Relaxed structures from a DFT study of interstitial Mo inside the layer in free-standing monolayer 2H-WSe2

They can include metastable forms and reference structures, such as a clean host or a free molecule. Learned potentials proposed many of the starting structures, and made any amorphous part.

A slab (MoSe72W36), relaxed in r2SCAN+rVV10:
109
Lattice="19.7951 0 0 -9.8975 17.143 0 0 0 19" pbc="T T F"
Se -8.167 16.128 6.728
Se 4.868 16.129 6.727
Se 8.247 16.24 6.741
Se 3.305 1.92 6.817
Se 6.604 1.916 6.832
Se 9.894 1.916 6.833
Se 13.193 1.921 6.819
Se 16.496 1.943 6.784
Se 0.006 1.957 6.776
Se -6.588 13.306 6.83
Se -3.292 13.31 6.834
Se -0.006 13.31 6.833
Se 3.29 13.307 6.829
Se -4.919 16.177 6.811
Se -1.649 16.182 6.824
Se 1.621 16.177 6.81
Se -1.65 4.764 6.863
Se 1.663 4.763 6.86
Se 4.955 4.782 6.855
Se 8.25 4.785 6.857
Se 11.544 4.781 6.857
Se 14.836 4.754 6.866
Se -3.303 7.606 6.871
Se 0.004 7.608 6.869
Se 3.31 7.628 6.871
Se 6.605 7.642 6.874
Se 9.894 7.642 6.875
Se 13.188 7.624 6.874
Se -4.95 10.459 6.86
Se -1.65 10.454 6.858
Se 1.652 10.46 6.859
Se 4.966 10.495 6.867
Se 8.249 10.504 6.873
Se 11.53 10.494 6.869
Se 6.644 13.38 6.865
Se 9.85 13.385 6.868
Mo 0.088 0.014 8.352
W -6.587 17.133 8.449
W 3.285 17.136 8.45
W 6.517 17.138 8.361
W 6.605 -0.001 8.487
W 9.892 -0.001 8.487
W 1.643 2.827 8.488
W 14.856 2.817 8.495
W 18.15 2.835 8.499
W 4.952 2.86 8.498
W 8.249 2.865 8.504
W 11.546 2.859 8.501
W 0.004 5.697 8.529
W 3.306 5.716 8.529
W 6.601 5.727 8.528
W 9.897 5.726 8.53
W 13.193 5.712 8.533
W 16.494 5.696 8.532
W -1.649 8.556 8.532
W 1.652 8.565 8.533
W 4.955 8.591 8.537
W 8.249 8.598 8.541
W 11.543 8.59 8.539
W 14.845 8.563 8.535
W -6.597 11.427 8.52
W -3.298 11.418 8.517
W -0.001 11.418 8.516
W 3.299 11.429 8.519
W 6.61 11.471 8.529
W 9.885 11.473 8.53
W -8.236 14.292 8.476
W -4.94 14.277 8.487
W -1.649 14.278 8.495
W 1.642 14.277 8.486
W 4.939 14.291 8.475
W 8.242 14.477 8.532
Se 3.304 1.876 10.142
Se 13.191 1.874 10.147
Se -8.244 16.189 10.105
Se -4.953 16.19 10.14
Se 1.653 16.189 10.14
Se 4.937 16.189 10.107
Se -0.037 1.847 10.209
Se 16.547 1.834 10.214
Se 6.599 1.899 10.16
Se 9.897 1.898 10.161
Se -1.648 4.738 10.184
Se 1.656 4.726 10.178
Se 14.845 4.719 10.181
Se 4.954 4.753 10.184
Se 8.248 4.761 10.186
Se 11.543 4.752 10.187
Se -3.3 7.603 10.198
Se 0.004 7.604 10.197
Se 3.306 7.622 10.198
Se 6.601 7.633 10.201
Se 9.896 7.632 10.202
Se 13.192 7.62 10.2
Se -4.948 10.478 10.19
Se -1.649 10.471 10.186
Se 1.65 10.479 10.188
Se 4.959 10.512 10.194
Se 8.248 10.521 10.202
Se 11.537 10.512 10.195
Se -6.597 13.346 10.16
Se -3.298 13.335 10.166
Se 0 13.335 10.165
Se 3.299 13.347 10.158
Se 6.622 13.435 10.168
Se 9.87 13.438 10.166
Se -1.65 16.188 10.155
W 8.27 16.908 10.258
Se 8.211 15.844 12.273

A slab (MoSe72W36), relaxed in HSE06:
109
Lattice="19.7233 0 0 -9.8616 17.0809 0 0 0 19" pbc="T T F"
Se -8.143 16.071 6.728
Se 4.853 16.071 6.725
Se 8.221 16.182 6.748
Se 0.007 1.945 6.774
Se 3.292 1.912 6.811
Se 6.58 1.907 6.824
Se 9.858 1.908 6.825
Se 13.145 1.914 6.813
Se 16.435 1.934 6.781
Se 4.937 4.763 6.846
Se 8.219 4.766 6.848
Se 11.502 4.763 6.849
Se -1.644 10.414 6.849
Se 1.646 10.421 6.85
Se -6.566 13.258 6.824
Se -3.281 13.26 6.825
Se -0.007 13.261 6.824
Se 3.279 13.258 6.821
Se -4.903 16.117 6.803
Se -1.644 16.122 6.815
Se 1.614 16.117 6.802
Se -1.644 4.741 6.858
Se 1.656 4.742 6.854
Se 14.783 4.733 6.86
Se -3.291 7.575 6.863
Se 0.004 7.577 6.861
Se 3.298 7.599 6.862
Se 6.581 7.613 6.865
Se 9.858 7.613 6.867
Se 13.14 7.595 6.866
Se -4.933 10.419 6.852
Se 4.95 10.456 6.86
Se 8.219 10.465 6.866
Se 11.487 10.456 6.863
Se 6.623 13.333 6.862
Se 9.812 13.338 6.865
Mo 0.088 0.017 8.35
W -6.562 17.071 8.44
W 3.27 17.074 8.44
W 6.495 17.077 8.359
W 1.639 2.814 8.48
W 4.934 2.848 8.487
W 11.504 2.848 8.49
W 14.801 2.804 8.488
W 18.084 2.819 8.493
W 8.218 2.853 8.492
W 0.004 5.674 8.519
W 3.294 5.693 8.517
W 6.577 5.704 8.516
W 9.861 5.704 8.517
W 13.145 5.69 8.522
W 16.434 5.673 8.522
W -1.644 8.523 8.52
W 1.646 8.532 8.521
W 14.791 8.531 8.524
W 4.937 8.558 8.525
W 8.219 8.565 8.53
W 11.5 8.557 8.528
W -6.573 11.385 8.509
W -3.286 11.375 8.504
W -0.001 11.375 8.503
W 3.286 11.386 8.507
W 6.587 11.429 8.52
W 9.848 11.43 8.521
W -8.207 14.239 8.469
W -4.922 14.225 8.476
W -1.644 14.225 8.483
W 1.635 14.225 8.475
W 4.92 14.238 8.467
W 8.213 14.421 8.527
W -3.281 17.078 8.475
W -0.007 17.078 8.475
Se 3.295 1.867 10.13
Se 6.576 1.89 10.145
Se 9.86 1.889 10.145
Se 13.14 1.865 10.135
Se -6.571 13.296 10.146
Se -0.001 13.286 10.149
Se 3.285 13.297 10.144
Se -8.213 16.131 10.092
Se -4.934 16.13 10.126
Se -1.644 16.128 10.14
Se 1.644 16.129 10.125
Se 4.914 16.129 10.095
Se -0.033 1.841 10.197
Se 16.486 1.828 10.206
Se -1.642 4.718 10.171
Se 1.651 4.708 10.164
Se 4.936 4.734 10.169
Se 8.218 4.742 10.17
Se 11.5 4.733 10.172
Se 14.789 4.702 10.168
Se -3.288 7.574 10.183
Se 0.003 7.575 10.181
Se 3.294 7.593 10.182
Se 6.577 7.603 10.185
Se 9.859 7.603 10.186
Se 13.144 7.591 10.185
Se -4.93 10.439 10.174
Se -1.643 10.432 10.171
Se 1.643 10.439 10.172
Se 4.94 10.472 10.178
Se 8.218 10.48 10.189
Se 11.496 10.472 10.18
Se -3.286 13.286 10.15
Se 6.595 13.385 10.157
Se 9.837 13.388 10.156
W 8.244 16.844 10.261
Se 8.171 15.795 12.275

A slab (MoSe72W36, charge +2), relaxed in HSE06:
109
Lattice="19.7233 0 0 -9.8616 17.0809 0 0 0 19" pbc="T T F"
Se -1.634 4.961 7.747
Se 14.784 4.964 7.745
Se -7.982 16.023 7.732
Se 1.406 16.022 7.73
Se 3.29 1.895 7.84
Se 6.575 1.908 7.832
Se 9.86 1.895 7.841
Se 16.437 2.095 7.798
Se 1.643 4.735 7.843
Se 11.508 4.736 7.844
Se 4.933 4.751 7.84
Se 8.218 4.75 7.84
Se 0.031 7.644 7.836
Se 3.302 7.595 7.832
Se 6.575 7.599 7.836
Se 9.849 7.595 7.833
Se 13.12 7.646 7.835
Se -3.286 7.695 7.824
Se -4.923 10.447 7.823
Se -1.649 10.446 7.823
Se 1.644 10.436 7.829
Se 11.508 10.436 7.828
Se 4.941 10.456 7.841
Se 8.21 10.455 7.839
Se -6.504 13.227 7.82
Se -0.07 13.227 7.821
Se 3.199 13.249 7.834
Se 9.951 13.248 7.838
Se -3.287 13.266 7.822
Se 4.694 16.037 7.805
Se 8.459 16.035 7.811
Se -4.876 16.114 7.829
Se -1.7 16.114 7.828
Se -0.091 1.831 7.926
Se 13.241 1.832 7.925
Se 6.573 13.361 7.854
W 6.574 0.005 9.5
W 15.086 0.723 9.5
Mo 17.8 0.731 9.5
W 1.647 2.833 9.5
W 4.933 2.847 9.5
W 8.217 2.847 9.5
W 11.506 2.833 9.5
W -1.691 3.253 9.5
W 14.839 3.26 9.5
W 3.285 5.699 9.5
W 6.576 5.702 9.5
W 9.865 5.699 9.5
W -3.286 5.827 9.5
W 0.009 5.75 9.5
W 13.14 5.754 9.5
W 4.935 8.55 9.5
W -4.94 8.583 9.5
W -1.633 8.583 9.5
W 1.671 8.559 9.5
W 8.215 8.551 9.5
W 11.481 8.56 9.5
W -6.555 11.362 9.5
W -3.286 11.385 9.5
W -0.018 11.361 9.5
W 3.273 11.38 9.5
W 6.577 11.429 9.5
W 9.878 11.375 9.5
W -8.091 14.192 9.5
W -4.899 14.208 9.5
W -1.675 14.209 9.5
W 1.52 14.192 9.5
W 4.825 14.185 9.5
W 8.323 14.193 9.5
W -9.487 16.799 9.5
W 2.906 16.798 9.5
W -6.502 17.054 9.5
W -0.075 17.052 9.5
Se -0.091 1.831 11.074
Se 13.241 1.832 11.075
Se 6.573 13.361 11.146
Se 3.29 1.895 11.16
Se 6.575 1.908 11.168
Se 9.861 1.895 11.159
Se 16.437 2.095 11.202
Se 1.643 4.734 11.156
Se 11.508 4.736 11.157
Se 4.933 4.751 11.16
Se 8.218 4.75 11.161
Se 0.031 7.644 11.164
Se 3.302 7.595 11.168
Se 6.575 7.599 11.164
Se 9.849 7.595 11.167
Se 13.12 7.646 11.165
Se -3.286 7.695 11.176
Se -4.923 10.447 11.177
Se -1.649 10.446 11.177
Se 1.644 10.436 11.171
Se 11.508 10.436 11.172
Se 4.941 10.456 11.159
Se 8.21 10.455 11.161
Se -6.504 13.227 11.18
Se -0.07 13.227 11.179
Se 3.199 13.249 11.166
Se 9.951 13.248 11.163
Se -3.287 13.266 11.178
Se 4.694 16.037 11.195
Se 8.459 16.036 11.189
Se -4.876 16.114 11.171
Se -1.7 16.113 11.172
Se -1.634 4.961 11.253
Se 14.784 4.964 11.255
Se -7.983 16.023 11.268
Se 1.406 16.022 11.27

A slab (MoSe72W36, charge +1, net moment 1 μB), relaxed in HSE06:
109
Lattice="19.7233 0 0 -9.8616 17.0809 0 0 0 19" pbc="T T F"
Se -0.002 2.149 7.7
Se -6.359 13.158 7.701
Se 6.353 13.157 7.701
Se 3.29 1.929 7.842
Se 6.578 1.899 7.842
Se 9.859 1.901 7.835
Se 13.141 1.899 7.842
Se 16.428 1.929 7.841
Se 8.22 4.74 7.834
Se 11.498 4.74 7.834
Se -1.666 4.817 7.834
Se 1.662 4.817 7.834
Se 4.939 4.753 7.833
Se 14.78 4.753 7.833
Se -3.28 7.595 7.825
Se -0.002 7.61 7.828
Se 3.276 7.595 7.825
Se 6.568 7.575 7.833
Se 9.859 7.583 7.842
Se 13.15 7.575 7.833
Se -4.879 10.382 7.834
Se -1.628 10.426 7.828
Se 1.623 10.426 7.828
Se 4.874 10.382 7.834
Se 8.19 10.415 7.842
Se 11.529 10.415 7.842
Se -3.216 13.264 7.834
Se -0.003 13.273 7.825
Se 3.21 13.264 7.834
Se -4.902 16.118 7.842
Se -1.632 16.134 7.833
Se 1.627 16.134 7.833
Se 4.897 16.118 7.842
Se 9.858 13.241 7.872
Se -8.185 16.152 7.873
Se 8.18 16.151 7.872
W 3.35 0.036 9.5
W 9.859 0.006 9.5
W 16.369 0.035 9.499
W -0.002 0.52 9.499
W 8.221 2.848 9.5
W 11.498 2.848 9.5
W -1.633 2.933 9.5
W 1.628 2.933 9.5
W 4.933 2.866 9.5
W 14.786 2.866 9.5
W -0.002 5.736 9.5
W 3.305 5.724 9.5
W 6.579 5.688 9.5
W 9.859 5.685 9.5
W 13.14 5.688 9.5
W 16.414 5.724 9.5
W -1.641 8.541 9.5
W 1.636 8.541 9.5
W 4.911 8.505 9.5
W 8.2 8.524 9.5
W 11.519 8.524 9.5
W 14.808 8.505 9.5
W 9.859 11.311 9.5
W -6.494 11.353 9.5
W -3.251 11.363 9.5
W -0.002 11.38 9.5
W 3.246 11.363 9.5
W 6.49 11.353 9.5
W -7.769 13.97 9.501
W 7.763 13.971 9.499
W -4.864 14.177 9.5
W -1.608 14.233 9.5
W 1.603 14.233 9.5
W 4.859 14.177 9.5
Mo 9.859 15.181 9.5
W -3.269 17.072 9.5
W 3.264 17.072 9.5
Se 9.86 13.241 11.127
Se -8.184 16.15 11.127
Se 8.179 16.15 11.127
Se 3.29 1.929 11.158
Se 6.578 1.899 11.158
Se 9.859 1.901 11.166
Se 13.141 1.899 11.158
Se 16.429 1.929 11.158
Se 8.22 4.74 11.166
Se 11.499 4.74 11.166
Se -1.666 4.817 11.166
Se 1.662 4.817 11.166
Se 4.939 4.753 11.167
Se 14.78 4.753 11.167
Se -3.28 7.595 11.175
Se -0.002 7.61 11.172
Se 3.276 7.595 11.175
Se 6.568 7.575 11.167
Se 9.859 7.583 11.158
Se 13.15 7.575 11.167
Se -4.879 10.382 11.166
Se -1.628 10.426 11.172
Se 1.623 10.426 11.172
Se 4.874 10.382 11.166
Se 8.19 10.415 11.158
Se 11.529 10.415 11.158
Se -3.216 13.264 11.166
Se -0.003 13.273 11.175
Se 3.21 13.264 11.166
Se -4.902 16.118 11.158
Se -1.632 16.134 11.167
Se 1.627 16.134 11.167
Se 4.897 16.118 11.158
Se -0.002 2.148 11.299
Se -6.358 13.157 11.3
Se 6.354 13.157 11.299

A slab (MoSe72W36, charge -1, net moment 1 μB), relaxed in HSE06:
109
Lattice="19.7233 0 0 -9.8616 17.0809 0 0 0 19" pbc="T T F"
Se 7.962 15.984 7.429
Se 13.119 1.897 7.728
Se 16.461 1.948 7.736
Se 11.457 4.726 7.727
Se 14.767 4.74 7.692
Se -3.28 7.615 7.666
Se 0.025 7.609 7.736
Se 9.822 7.558 7.727
Se 13.123 7.576 7.68
Se -4.907 10.433 7.666
Se 1.667 10.445 7.733
Se 4.932 10.423 7.746
Se 8.203 10.412 7.728
Se 11.489 10.418 7.692
Se -1.613 10.456 7.695
Se 6.568 13.246 7.723
Se -3.259 13.297 7.736
Se 0.018 13.302 7.733
Se 3.294 13.288 7.727
Se 9.918 13.281 7.735
Se 1.632 16.14 7.746
Se 4.894 16.146 7.723
Se 9.807 1.895 7.781
Se 0.016 2.06 7.811
Se 8.156 4.709 7.802
Se -1.633 4.791 7.763
Se 1.655 4.757 7.842
Se 6.545 7.545 7.781
Se 3.297 7.576 7.793
Se -6.528 13.271 7.763
Se -8.07 16.064 7.811
Se -4.914 16.135 7.842
Se -1.652 16.148 7.793
Se 6.478 1.891 7.879
Se 4.877 4.664 7.879
Se 3.135 1.81 8.095
Mo 9.67 16.97 8.973
W 16.461 0.005 9.323
W 16.391 5.749 9.345
W 14.787 8.537 9.324
W 13.175 11.32 9.345
W 8.235 14.253 9.323
W 13.136 0.01 9.399
W 11.486 2.845 9.405
W 14.771 2.855 9.372
W 9.838 5.68 9.411
W 13.125 5.69 9.355
W 8.207 8.524 9.405
W 11.49 8.522 9.355
W -1.647 8.567 9.357
W 1.645 8.573 9.416
W 4.934 8.555 9.435
W -3.266 11.37 9.357
W 0.018 11.397 9.382
W 3.3 11.4 9.401
W 6.577 11.371 9.399
W 9.858 11.364 9.372
W -1.615 14.218 9.416
W 1.662 14.238 9.401
W 4.939 14.238 9.376
W 0.014 17.076 9.435
W 8.187 2.829 9.482
W -1.673 2.94 9.465
W 3.276 5.728 9.508
W 6.543 5.675 9.482
W 0 5.773 9.452
W -8.152 14.161 9.465
W -4.862 14.194 9.452
W -3.263 17.054 9.508
W 4.871 2.812 9.59
W 1.512 3.053 9.691
W -6.461 16.863 9.692
W 0.899 0.519 10.857
Se 16.402 1.891 11.031
Se 14.769 4.763 11.016
Se -3.315 7.631 11.006
Se 13.148 7.591 11.001
Se -4.91 10.394 11.006
Se -1.636 10.442 11.027
Se 11.51 10.409 11.016
Se 6.612 13.311 11.018
Se 9.839 13.259 11.031
Se 4.972 16.151 11.018
Se 8.359 16.213 10.96
Se 9.877 1.892 11.1
Se 13.148 1.909 11.054
Se 8.222 4.746 11.116
Se 11.507 4.751 11.051
Se -1.748 4.903 11.054
Se 6.577 7.607 11.1
Se 9.869 7.589 11.051
Se -0.033 7.682 11.073
Se 3.287 7.668 11.112
Se 8.228 10.432 11.054
Se 1.65 10.473 11.063
Se 4.939 10.467 11.078
Se -6.49 13.115 11.054
Se -3.225 13.21 11.073
Se 0.033 13.273 11.063
Se 3.316 13.301 11.058
Se -1.577 16.093 11.112
Se 1.673 16.124 11.078
Se 6.58 1.871 11.188
Se 4.911 4.763 11.188
Se 1.623 4.979 11.24
Se -4.738 15.996 11.24
Se 3.187 1.839 11.292
Se -0.195 2.535 11.571
Se -7.763 15.644 11.571

A slab (MoSe72W36, charge -2, net moment 2 μB), relaxed in HSE06:
109
Lattice="19.7233 0 0 -9.8616 17.0809 0 0 0 19" pbc="T T F"
Se -1.634 5.034 7.739
Se 14.788 5.031 7.74
Se -8.04 16.007 7.734
Se 1.464 16.004 7.731
Se 3.268 1.865 7.846
Se 6.577 1.89 7.839
Se 9.887 1.864 7.846
Se 16.441 2.234 7.828
Se 4.919 4.721 7.847
Se 8.235 4.72 7.847
Se 3.29 7.574 7.838
Se 6.576 7.56 7.841
Se 9.862 7.573 7.838
Se -3.287 7.744 7.835
Se 0.028 7.694 7.827
Se 13.124 7.693 7.826
Se 1.648 10.446 7.829
Se 4.925 10.403 7.843
Se 8.225 10.404 7.843
Se 11.502 10.447 7.829
Se -4.926 10.482 7.822
Se -1.648 10.482 7.822
Se -6.529 13.242 7.83
Se -0.046 13.241 7.83
Se 3.247 13.244 7.834
Se 6.575 13.218 7.83
Se 9.901 13.247 7.835
Se -3.288 13.281 7.822
Se -4.892 16.107 7.834
Se -1.683 16.107 7.833
Se -0.111 1.819 7.925
Se 13.269 1.815 7.924
Se 1.606 4.738 7.861
Se 11.548 4.736 7.861
Se 4.845 16.033 7.874
Se 8.302 16.039 7.886
W 15.135 0.795 9.5
Mo 17.762 0.816 9.501
W 1.629 2.814 9.501
W 4.924 2.818 9.501
W 8.23 2.817 9.5
W 11.528 2.811 9.5
W -1.642 3.338 9.501
W 14.801 3.333 9.501
W 3.273 5.684 9.501
W 6.577 5.665 9.501
W 9.881 5.682 9.5
W -0.029 5.831 9.501
W 13.181 5.831 9.501
W -3.284 5.873 9.501
W 4.931 8.508 9.501
W 8.22 8.508 9.501
W -4.952 8.631 9.501
W -1.622 8.631 9.501
W 1.667 8.574 9.501
W 11.484 8.573 9.501
W 6.575 11.343 9.501
W -6.564 11.374 9.501
W -3.287 11.41 9.5
W -0.01 11.373 9.5
W 3.269 11.366 9.501
W 9.881 11.367 9.501
W 4.919 14.096 9.5
W 8.226 14.096 9.501
W -8.135 14.191 9.501
W -4.904 14.21 9.501
W -1.671 14.21 9.5
W 1.561 14.188 9.5
W -9.537 16.794 9.501
W 2.96 16.79 9.5
W -6.536 17.005 9.501
W -0.038 17.002 9.5
W -3.287 17.071 9.5
Se -0.11 1.819 11.076
Se 13.27 1.815 11.076
Se 1.606 4.738 11.141
Se 11.548 4.736 11.14
Se 4.844 16.033 11.125
Se 8.302 16.039 11.116
Se 3.268 1.866 11.156
Se 6.577 1.89 11.162
Se 9.887 1.863 11.154
Se 16.441 2.233 11.173
Se 4.919 4.721 11.154
Se 8.235 4.719 11.153
Se 3.29 7.574 11.163
Se 6.576 7.56 11.16
Se 9.862 7.573 11.163
Se -3.287 7.744 11.166
Se 0.028 7.694 11.175
Se 13.123 7.693 11.175
Se 1.648 10.446 11.173
Se 4.925 10.403 11.158
Se 8.225 10.404 11.158
Se 11.502 10.447 11.172
Se -4.926 10.482 11.179
Se -1.648 10.482 11.179
Se -6.529 13.242 11.172
Se -0.046 13.241 11.171
Se 3.247 13.245 11.167
Se 6.575 13.218 11.171
Se 9.901 13.247 11.167
Se -3.287 13.281 11.179
Se -4.891 16.107 11.167
Se -1.683 16.107 11.167
Se -1.634 5.034 11.263
Se 14.788 5.032 11.261
Se -8.04 16.006 11.268
Se 1.464 16.005 11.269

A slab (MoSe72W36, charge +2), relaxed in rev-vdW-DF2:
109
Lattice="19.8263 0 0 -9.9132 17.1701 0 0 0 19" pbc="T T F"
Se 0 2.141 7.671
Se -6.407 13.238 7.671
Se 6.407 13.238 7.67
Se 3.315 1.94 7.821
Se 6.62 1.914 7.82
Se 9.913 1.913 7.813
Se 13.207 1.914 7.82
Se 16.511 1.94 7.821
Se -1.674 4.834 7.814
Se 1.674 4.834 7.814
Se 4.969 4.779 7.812
Se 8.266 4.767 7.813
Se 11.561 4.767 7.813
Se 14.857 4.779 7.812
Se -3.298 7.635 7.807
Se 0 7.647 7.811
Se 3.298 7.635 7.807
Se 6.607 7.616 7.812
Se 9.913 7.618 7.82
Se 13.22 7.616 7.812
Se -4.912 10.441 7.814
Se 4.912 10.441 7.813
Se -1.639 10.485 7.812
Se 1.639 10.485 7.811
Se 8.239 10.467 7.821
Se 11.588 10.467 7.822
Se -3.238 13.341 7.815
Se 0 13.347 7.807
Se 3.237 13.341 7.814
Se 9.914 13.311 7.843
Se -8.223 16.238 7.844
Se -4.923 16.21 7.821
Se -1.638 16.222 7.812
Se 1.638 16.222 7.812
Se 4.924 16.21 7.821
Se 8.224 16.239 7.843
W 3.37 0.038 9.501
W 6.63 -0.001 9.501
W 9.913 0.01 9.501
W 13.196 -0.001 9.5
W 16.457 0.038 9.5
W 0.001 0.529 9.5
W -1.649 2.933 9.5
W 1.649 2.934 9.5
W 4.966 2.881 9.501
W 8.269 2.866 9.501
W 11.558 2.866 9.501
W 14.86 2.881 9.5
W 3.326 5.75 9.5
W 6.617 5.719 9.5
W 9.913 5.715 9.501
W 13.209 5.719 9.501
W 16.501 5.75 9.501
W 0 5.755 9.501
W -1.65 8.586 9.501
W 1.65 8.586 9.501
W 4.944 8.554 9.5
W 8.25 8.567 9.5
W 11.577 8.567 9.5
W 14.882 8.554 9.501
W -6.544 11.414 9.501
W -3.277 11.431 9.501
W 0 11.445 9.501
W 3.277 11.431 9.5
W 6.545 11.414 9.499
W 9.913 11.372 9.5
W -7.803 14.043 9.5
W 7.803 14.043 9.499
W -4.896 14.269 9.501
W -1.619 14.313 9.501
W 1.619 14.313 9.5
W 4.896 14.269 9.499
Mo 9.914 15.262 9.5
Se 3.315 1.94 11.179
Se 6.62 1.914 11.181
Se 9.913 1.913 11.188
Se 13.207 1.914 11.181
Se 16.511 1.94 11.179
Se -1.674 4.834 11.187
Se 1.675 4.834 11.187
Se 4.969 4.779 11.189
Se 8.266 4.767 11.188
Se 11.561 4.767 11.188
Se 14.857 4.779 11.189
Se -3.298 7.635 11.194
Se 0 7.646 11.19
Se 3.298 7.635 11.194
Se 6.607 7.616 11.189
Se 9.913 7.619 11.181
Se 13.219 7.616 11.189
Se -4.912 10.441 11.187
Se 4.912 10.441 11.186
Se -1.639 10.485 11.19
Se 1.639 10.485 11.19
Se 8.239 10.468 11.178
Se 11.588 10.467 11.179
Se -3.238 13.342 11.187
Se 0 13.347 11.194
Se 3.238 13.341 11.186
Se 9.913 13.311 11.157
Se -8.223 16.238 11.157
Se -4.924 16.21 11.18
Se -1.638 16.222 11.189
Se 1.638 16.222 11.189
Se 4.924 16.209 11.178
Se 8.224 16.238 11.156
Se 0 2.141 11.33
Se -6.407 13.238 11.33
Se 6.407 13.238 11.328

A slab (MoSe72W36, charge +1, net moment 1 μB), relaxed in rev-vdW-DF2:
109
Lattice="19.8263 0 0 -9.9132 17.1701 0 0 0 19" pbc="T T F"
Se -1.641 5.007 7.722
Se 14.859 5.004 7.722
Se -8.062 16.109 7.708
Se 1.452 16.109 7.708
Se 3.296 1.9 7.822
Se 6.61 1.912 7.812
Se 9.924 1.899 7.824
Se 16.524 2.162 7.777
Se 1.644 4.763 7.823
Se 4.956 4.766 7.822
Se 8.264 4.765 7.822
Se 11.575 4.762 7.824
Se 3.314 7.627 7.814
Se 6.609 7.625 7.816
Se 9.904 7.626 7.815
Se -3.305 7.747 7.805
Se 0.031 7.696 7.815
Se 13.188 7.695 7.815
Se -4.952 10.511 7.805
Se -1.657 10.511 7.805
Se 1.654 10.494 7.808
Se 4.958 10.486 7.82
Se 8.26 10.485 7.819
Se 11.564 10.493 7.808
Se -6.553 13.304 7.803
Se -3.305 13.343 7.804
Se -0.056 13.304 7.804
Se 3.239 13.32 7.814
Se 9.978 13.319 7.815
Se 6.608 13.357 7.822
Se 4.813 16.123 7.805
Se 8.407 16.122 7.815
Se -4.913 16.2 7.813
Se -1.697 16.2 7.812
Se -0.09 1.843 7.906
Se 13.309 1.84 7.906
W 6.609 0.003 9.499
W 15.198 0.748 9.499
Mo 17.867 0.766 9.499
W 1.647 2.853 9.499
W 4.956 2.853 9.499
W 8.263 2.853 9.5
W 11.576 2.851 9.5
W -1.685 3.299 9.499
W 14.902 3.296 9.5
W 3.298 5.723 9.499
W 6.61 5.721 9.5
W 9.92 5.722 9.5
W 0.01 5.796 9.5
W 13.209 5.797 9.501
W -3.304 5.871 9.5
W -4.968 8.636 9.501
W -1.641 8.636 9.5
W 1.678 8.608 9.5
W 4.959 8.577 9.5
W 8.259 8.577 9.5
W 11.541 8.607 9.5
W -6.597 11.425 9.5
W -0.012 11.426 9.5
W 3.29 11.432 9.5
W 6.609 11.445 9.5
W 9.928 11.429 9.5
W -3.304 11.453 9.5
W 4.9 14.223 9.5
W 8.316 14.221 9.499
W -8.157 14.271 9.499
W -4.934 14.286 9.5
W -1.676 14.286 9.5
W 1.548 14.271 9.5
W -9.574 16.876 9.498
W 2.96 16.873 9.5
W -6.559 17.138 9.499
W -0.052 17.136 9.5
Se -0.09 1.843 11.092
Se 13.309 1.84 11.094
Se 3.296 1.9 11.176
Se 6.609 1.912 11.186
Se 9.924 1.899 11.176
Se 16.525 2.162 11.222
Se 1.644 4.763 11.176
Se 4.955 4.766 11.177
Se 8.263 4.765 11.178
Se 11.574 4.762 11.177
Se 3.314 7.627 11.186
Se 6.609 7.625 11.184
Se 9.904 7.626 11.186
Se -3.305 7.747 11.196
Se 0.031 7.695 11.185
Se 13.188 7.695 11.186
Se -4.952 10.512 11.195
Se -1.657 10.511 11.195
Se 1.654 10.494 11.192
Se 4.958 10.486 11.18
Se 8.26 10.486 11.181
Se 11.564 10.493 11.192
Se -6.554 13.304 11.196
Se -3.305 13.344 11.196
Se -0.056 13.304 11.197
Se 3.239 13.32 11.186
Se 9.978 13.319 11.184
Se 6.608 13.358 11.177
Se 4.814 16.124 11.194
Se 8.407 16.122 11.183
Se -4.914 16.201 11.186
Se -1.697 16.2 11.187
Se -1.641 5.006 11.277
Se 14.859 5.004 11.278
Se -8.063 16.109 11.289
Se 1.452 16.109 11.292
